Relaxed structures: Cmcm YSi(001) on Pm-3m HoMg(100)

5 cells of YSi(001) on 8 of HoMg(100), with [010] along [01-1]; the film is strained by +1.1% and −0.4% in the plane and +0.2% along its normal. The learned potential PET-MAD placed the film on the substrate, for up to three pairs of terminations. DFT then relaxed up to 6 Å on each side of the interface, with the rest of the substrate held and the rest of the film rigid, and the same atoms of each slab alone.

The interface (32 Ho, 32 Mg, 30 Si and 30 Y atoms), relaxed in r2SCAN+rVV10:
124
Lattice="-7.5273 7.5273 0 -3.7637 -11.291 0 0 0 40.32" pbc="T T F"
Mg -5.646 -5.646 7.418
Mg -1.882 -5.646 7.418
Mg -9.409 -1.882 7.418
Mg -5.646 -1.882 7.418
Mg -1.882 -1.882 7.418
Mg -5.646 1.882 7.418
Mg -1.882 1.882 7.418
Mg -5.646 5.645 7.418
Ho -3.766 -7.528 9.391
Ho -7.529 -3.764 9.391
Ho -3.766 -3.764 9.391
Ho -7.529 0 9.391
Ho -3.766 0 9.391
Ho -0.002 0 9.391
Ho -7.529 3.763 9.391
Ho -3.766 3.763 9.391
Mg -5.644 -5.646 11.319
Mg -9.408 -1.882 11.319
Mg -5.644 -1.882 11.319
Mg -1.88 -1.882 11.319
Mg -9.408 1.881 11.319
Mg -5.644 1.881 11.319
Mg -1.881 1.881 11.319
Mg -5.644 5.645 11.319
Ho -3.764 -7.527 13.211
Ho -7.527 -3.764 13.211
Ho -3.764 -3.764 13.211
Ho -7.527 0 13.211
Ho -3.764 0 13.211
Ho 0 0 13.211
Ho -7.527 3.764 13.211
Ho -3.764 3.764 13.211
Mg -5.645 -5.646 15.093
Mg -1.882 -5.646 15.093
Mg -9.409 -1.882 15.093
Mg -5.645 -1.882 15.093
Mg -1.882 -1.882 15.093
Mg -5.645 1.882 15.093
Mg -1.882 1.882 15.093
Mg -5.646 5.645 15.093
Ho -7.57 -3.808 16.888
Ho -7.487 7.433 16.863
Ho -3.731 -3.753 17.026
Ho -7.503 -0.039 16.994
Ho -3.807 3.774 17.009
Ho -7.487 3.851 17.001
Ho -3.701 -7.382 17.059
Ho -3.934 -0.039 17.143
Mg -5.535 -9.457 18.517
Mg -9.494 -1.993 18.706
Mg -9.127 2.011 18.843
Mg -5.818 -2.225 18.924
Mg -9.288 -5.634 18.985
Mg -1.9 -1.671 18.959
Mg -5.864 -5.562 19.102
Mg -5.752 2.025 19.233
Ho -7.82 -0.309 20.544
Ho -3.886 -11.017 20.638
Ho -3.586 -7.195 20.73
Ho -3.314 -3.729 20.657
Ho -7.933 -3.724 21.233
Ho -4.658 -0.499 21.231
Ho -7.408 4.321 21.218
Ho -2.778 2.654 21.253
Si -10.175 -4.743 23.024
Si -7.041 -1.641 23.093
Si -4.981 -7.075 23.224
Si -1.906 -4.049 23.181
Y -10.186 -1.687 23.237
Y -1.948 -0.987 23.221
Y -7.122 1.411 23.229
Y -5.008 -3.939 23.293
Si -4.05 1.274 23.347
Y -8.055 -6.898 23.361
Y -2.828 -6.103 25.042
Y -5.799 -9.103 25.147
Y -8.066 -3.795 25.057
Si -11.172 -3.744 25.093
Si -2.907 -2.981 25.145
Y -5.047 -0.808 25.127
Si -8.143 -0.694 25.095
Y -7.336 4.451 25.077
Si -5.943 -5.956 25.158
Si -5.19 2.319 25.213
Y -10.156 -1.734 27.042
Si -4.774 -7.112 27.08
Y -7.916 -6.982 27.081
Si -10.042 -4.86 27.063
Si -1.785 -4.111 27.068
Y -4.905 -3.978 27.074
Si -7.034 -1.841 27.069
Y -1.879 -0.98 27.062
Si -4.03 1.166 27.1
Y -7.18 1.282 27.083
Y -5.79 -9.116 29
Y -2.779 -6.105 29
Si -5.896 -5.997 28.982
Y -8.048 -3.847 29
Si -11.165 -3.739 28.982
Si -2.885 -2.986 28.982
Y -5.037 -0.836 29
Si -8.154 -0.728 28.982
Si -5.143 2.283 28.982
Y -7.296 4.433 29
Si -4.789 -7.102 30.921
Y -7.923 -6.981 30.94
Si -10.058 -4.844 30.921
Si -1.778 -4.091 30.921
Y -4.912 -3.97 30.94
Si -7.047 -1.833 30.921
Y -10.182 -1.712 30.94
Y -1.902 -0.96 30.94
Si -4.036 1.178 30.921
Y -7.171 1.299 30.94
Y -5.857 -9.045 32.825
Y -2.846 -6.034 32.825
Y -8.115 -3.776 32.825
Y -5.104 -0.765 32.825
Y -7.362 4.504 32.825
Si -5.796 -6.102 32.853
Si -11.065 -3.843 32.853
Si -2.785 -3.091 32.853
Si -8.054 -0.832 32.853
Si -5.043 2.179 32.853

The strained slab of Cmcm YSi(001) alone (30 Si and 30 Y atoms), relaxed in r2SCAN+rVV10:
60
Lattice="-7.5273 7.5273 0 -3.7637 -11.291 0 0 0 23.04" pbc="T T F"
Y -7.853 -7.059 6.695
Si -4.896 -7.014 6.657
Si -10.165 -4.756 6.657
Y -4.842 -4.048 6.695
Si -1.885 -4.003 6.657
Y -10.111 -1.79 6.695
Si -7.154 -1.745 6.657
Y -1.831 -1.037 6.695
Y -7.1 1.221 6.695
Si -4.143 1.266 6.657
Y -5.785 -9.128 8.581
Y -2.774 -6.117 8.581
Si -5.881 -6.017 8.604
Y -8.043 -3.859 8.581
Si -11.15 -3.758 8.604
Si -2.87 -3.006 8.604
Y -5.032 -0.848 8.581
Si -8.139 -0.747 8.604
Si -5.128 2.264 8.604
Y -7.29 4.422 8.581
Y -7.911 -7.005 10.542
Y -4.9 -3.994 10.542
Y -10.17 -1.736 10.542
Y -1.89 -0.983 10.542
Y -7.159 1.275 10.542
Si -4.767 -7.139 10.566
Si -10.036 -4.881 10.566
Si -1.756 -4.128 10.566
Si -7.025 -1.87 10.567
Si -4.014 1.141 10.566
Y -5.799 -9.115 12.483
Y -2.788 -6.104 12.483
Si -5.905 -5.996 12.465
Y -8.057 -3.846 12.483
Si -11.174 -3.737 12.465
Si -2.894 -2.985 12.465
Y -5.046 -0.835 12.483
Si -8.163 -0.727 12.465
Si -5.152 2.284 12.465
Y -7.304 4.434 12.483
Si -4.798 -7.101 14.403
Y -7.932 -6.98 14.423
Si -10.067 -4.843 14.403
Si -1.787 -4.09 14.403
Y -4.921 -3.969 14.423
Si -7.056 -1.831 14.403
Y -10.19 -1.711 14.423
Y -1.91 -0.958 14.423
Si -4.045 1.179 14.403
Y -7.18 1.3 14.423
Y -5.865 -9.044 16.308
Si -5.805 -6.1 16.336
Y -2.854 -6.033 16.308
Si -11.074 -3.842 16.336
Y -8.124 -3.775 16.308
Si -2.794 -3.089 16.336
Si -8.063 -0.831 16.336
Y -5.113 -0.764 16.308
Si -5.052 2.18 16.336
Y -7.371 4.505 16.308

The interface (32 Ho, 32 Mg, 30 Si and 30 Y atoms), relaxed in r2SCAN+rVV10:
124
Lattice="-7.5273 7.5273 0 -3.7637 -11.291 0 0 0 38.4" pbc="T T F"
Ho -3.767 -7.525 6.714
Ho -7.53 -3.761 6.714
Ho -3.767 -3.761 6.714
Ho -7.53 0.002 6.714
Ho -3.767 0.002 6.714
Ho -0.003 0.002 6.714
Ho -7.53 3.766 6.714
Ho -3.767 3.766 6.714
Mg -5.646 -9.406 8.57
Mg -9.41 -5.642 8.57
Mg -5.646 -5.642 8.57
Mg -1.883 -5.642 8.57
Mg -9.41 -1.878 8.57
Mg -5.646 -1.878 8.57
Mg -1.883 -1.879 8.57
Mg -5.646 1.885 8.57
Ho -3.769 -7.525 10.486
Ho -7.533 -3.762 10.486
Ho -3.769 -3.762 10.486
Ho -7.533 0.002 10.486
Ho -3.769 0.002 10.486
Ho -0.005 0.002 10.486
Ho -7.533 3.766 10.486
Ho -3.769 3.766 10.486
Mg -5.645 -5.646 12.405
Mg -1.882 -5.646 12.405
Mg -9.409 -1.882 12.405
Mg -5.645 -1.882 12.405
Mg -1.882 -1.882 12.405
Mg -5.645 1.882 12.405
Mg -1.882 1.882 12.405
Mg -5.646 5.645 12.405
Ho -3.764 -7.527 14.287
Ho -7.527 -3.764 14.287
Ho -3.764 -3.764 14.287
Ho -7.527 0 14.287
Ho -3.764 0 14.287
Ho 0 0 14.287
Ho -7.527 3.764 14.287
Ho -3.764 3.764 14.287
Mg -1.721 1.721 16.091
Mg -9.52 -5.526 16.214
Mg -5.435 -5.529 16.244
Mg -9.493 -1.894 16.225
Mg -1.873 -1.794 16.224
Mg -5.768 1.672 16.238
Mg -2.027 -5.729 16.279
Mg -5.557 -1.73 16.278
Ho -3.663 3.661 17.544
Ho -7.389 -3.673 17.812
Ho -7.612 3.644 17.808
Ho -3.952 -7.686 18.104
Ho -3.614 0.202 18.108
Ho -0.104 0.093 18.732
Ho -3.547 -3.212 18.847
Ho -8.06 -0.208 18.841
Mg -9.178 -5.867 19.213
Mg -6.053 -5.725 19.735
Mg -5.569 2.3 19.74
Mg -6.197 -8.856 20.441
Mg -3.057 -5.894 20.621
Mg -5.393 -0.7 20.629
Mg -8.46 -3.432 20.676
Mg -7.846 4.691 20.682
Y -3.121 -8.894 21.911
Si -10.624 -4.429 21.93
Y -2.389 -0.64 21.908
Si -2.404 -3.694 22.016
Si -7.593 -1.359 22.018
Y -8.361 -6.688 22.08
Si -5.29 -6.741 22.111
Y -5.404 -3.647 22.068
Si -4.546 1.529 22.111
Y -7.641 1.641 22.071
Si -4.155 -10.892 23.926
Y -6.266 -8.783 23.981
Y -3.261 -5.755 23.996
Si -6.393 -5.641 24.006
Y -8.556 -3.489 23.953
Si -3.398 -2.617 23.968
Y -5.532 -0.499 23.998
Si -8.67 -0.359 23.97
Si -5.645 2.636 24.006
Y -7.798 4.796 23.953
Y -3.125 -8.926 25.904
Si -5.26 -6.781 25.935
Y -8.396 -6.656 25.932
Si -10.528 -4.523 25.901
Si -2.245 -3.766 25.918
Y -5.384 -3.646 25.93
Si -7.523 -1.517 25.919
Y -2.362 -0.636 25.904
Si -4.507 1.499 25.934
Y -7.642 1.623 25.929
Si -4.12 -10.927 27.829
Y -6.272 -8.777 27.847
Y -3.262 -5.766 27.847
Si -6.379 -5.658 27.829
Y -8.531 -3.508 27.847
Si -3.368 -2.647 27.829
Y -5.52 -0.497 27.847
Si -8.637 -0.389 27.829
Si -5.626 2.622 27.829
Y -7.778 4.772 27.847
Y -3.137 -8.901 29.787
Si -5.271 -6.763 29.767
Y -8.406 -6.642 29.787
Si -10.54 -4.505 29.767
Si -2.26 -3.752 29.767
Y -5.395 -3.631 29.787
Si -7.529 -1.494 29.767
Y -2.384 -0.62 29.787
Si -4.518 1.517 29.767
Y -7.653 1.638 29.787
Si -4.02 -11.032 31.7
Y -6.339 -8.706 31.672
Si -6.278 -5.763 31.7
Y -3.328 -5.695 31.672
Y -8.597 -3.437 31.672
Si -3.267 -2.752 31.7
Si -8.537 -0.493 31.7
Y -5.586 -0.426 31.672
Si -5.526 2.518 31.7
Y -7.844 4.843 31.672
